Relaxed structures from a DFT study of Mg on Ti's site in TiO2 (P42/mnm)

They can include metastable forms, forms that only their symmetry keeps from distorting, and reference structures, such as a clean host or a free molecule. Many lattices were held, and may come from another functional. Learned potentials proposed many of the starting structures, and made any amorphous part.

A supercell with the defect (1 Mg, 96 O and 47 Ti atoms, charge -1, net moment 1 μB), relaxed in HSE06:
144
Lattice="0 9.1924 8.8595 9.1924 0 -8.8595 0 9.1924 -8.8595" pbc="T T T"
O 7.788 7.82 -14.784
O 8.307 5.502 -13.295
O 5.495 8.305 -13.298
O 8.308 10.079 -13.26
Ti 6.985 11.409 -13.31
Ti 9.128 4.574 -11.819
O 7.789 7.789 -11.806
Ti 4.549 9.198 -11.816
O 6.005 10.596 -11.815
O 7.789 12.382 -11.816
Ti 9.164 13.816 -11.815
Ti 6.866 11.487 -10.364
O 8.295 5.49 -10.334
Ti 6.912 6.906 -10.328
O 5.487 8.3 -10.336
O 3.7 10.083 -10.346
O 8.296 10.089 -10.326
O 5.497 12.888 -10.341
O 8.303 14.685 -10.346
O 5.994 6.008 -8.863
O 3.18 7.794 -8.866
O 7.788 7.789 -8.864
Ti 4.623 9.171 -8.865
O 5.992 10.6 -8.868
O 7.786 12.393 -8.865
O 7.796 3.176 -8.849
Ti 9.164 9.208 -8.799
Ti 6.788 2.43 -7.41
O 5.469 3.724 -7.384
O 3.696 5.495 -7.381
O 8.292 5.488 -7.387
Ti 2.252 6.938 -7.401
Ti 6.887 6.869 -7.366
O 5.487 8.3 -7.392
O 3.698 10.08 -7.378
O 8.291 10.092 -7.398
Ti 2.288 11.448 -7.398
Ti 6.871 11.514 -7.391
O 5.489 12.895 -7.382
O 8.304 14.685 -7.378
Ti 6.925 16.076 -7.402
O 8.259 0.934 -7.297
O 0.937 8.256 -7.278
O 5.999 1.404 -5.912
O 3.19 3.202 -5.913
O 7.789 3.195 -5.913
Ti 4.571 4.614 -5.9
O 1.418 5.974 -5.889
O 5.991 6.003 -5.915
O 3.219 7.775 -5.889
O 7.782 7.786 -5.916
Ti 4.549 9.161 -5.907
O 1.372 10.597 -5.925
O 6 10.603 -5.914
O 3.196 12.383 -5.892
O 7.783 12.385 -5.914
Ti 4.593 13.769 -5.908
O 6.004 15.191 -5.893
Ti 0.108 9.074 -5.83
O 8.293 10.094 -4.455
Ti 6.903 11.476 -4.482
O 3.705 0.896 -4.434
Ti 2.295 2.335 -4.395
O 5.487 3.709 -4.442
O 3.707 5.487 -4.428
O 8.298 5.489 -4.435
Ti 2.349 6.838 -4.393
Ti 6.878 6.92 -4.405
O 0.916 8.277 -4.388
O 5.494 8.306 -4.428
O 3.69 10.078 -4.436
Ti 2.285 11.534 -4.42
O 0.888 12.89 -4.439
O 5.495 12.891 -4.436
O 3.702 14.683 -4.45
Ti 2.365 16.016 -4.433
Ti 6.849 16.093 -4.433
O 3.199 3.2 -2.967
Ti 4.681 4.546 -2.967
O 5.994 5.994 -2.967
O 7.782 7.783 -2.964
Ti 4.614 9.253 -2.961
O 5.979 10.606 -2.967
O 3.188 12.383 -2.967
O 7.78 12.407 -2.967
O 1.416 15.17 -2.978
O 6.003 15.197 -2.967
O 3.214 16.97 -2.978
O 1.418 5.995 -2.946
O 3.199 7.776 -2.947
Ti 0.009 9.186 -2.868
O 1.404 10.596 -2.949
Ti 4.666 13.726 -2.916
O 8.272 10.113 -1.582
O 0.933 17.451 -1.591
O 0.889 3.705 -1.48
O 3.705 5.491 -1.472
Ti 2.314 6.883 -1.496
O 0.899 8.296 -1.467
O 5.49 8.307 -1.48
O 3.704 10.091 -1.474
Ti 6.987 11.399 -1.473
Ti 2.297 11.478 -1.459
O 0.891 12.896 -1.476
O 5.476 12.909 -1.477
O 3.703 14.682 -1.497
Ti 2.232 16.128 -1.485
Ti 2.289 2.303 -1.437
Ti 6.909 6.923 -1.443
O 1.441 1.453 0.004
O 3.207 3.205 -0.005
Ti 0.049 4.615 -0.002
Ti 4.554 4.643 0.001
O 1.403 5.996 0.001
O 5.99 5.986 -0.005
O 3.198 7.791 0.003
O 7.74 7.752 0.005
Ti 4.603 9.164 0.001
O 1.405 10.598 -0.003
O 6.018 10.588 0.012
O 3.185 12.392 -0.007
Ti 0.003 13.738 -0.007
Ti 4.513 13.859 -0.038
O 1.399 15.205 -0.007
Mg 0.03 18.355 -0.013
O 0.896 3.713 1.476
O 3.702 5.492 1.477
Ti 2.29 6.936 1.49
O 0.897 8.297 1.469
O 5.481 8.299 1.477
O 3.706 10.095 1.473
Ti 2.302 11.472 1.502
O 0.892 12.897 1.469
Ti 0.003 4.602 2.946
O 1.404 6 2.941
O 3.193 7.789 2.94
Ti 4.617 9.213 2.948
O 1.406 10.601 2.94
Ti 0.005 9.182 3.011
Ti 0.03 13.829 2.953
O 0.891 8.302 4.402
O 0.888 12.892 4.432
Ti 0.04 9.183 5.927
O 1.411 10.604 5.895
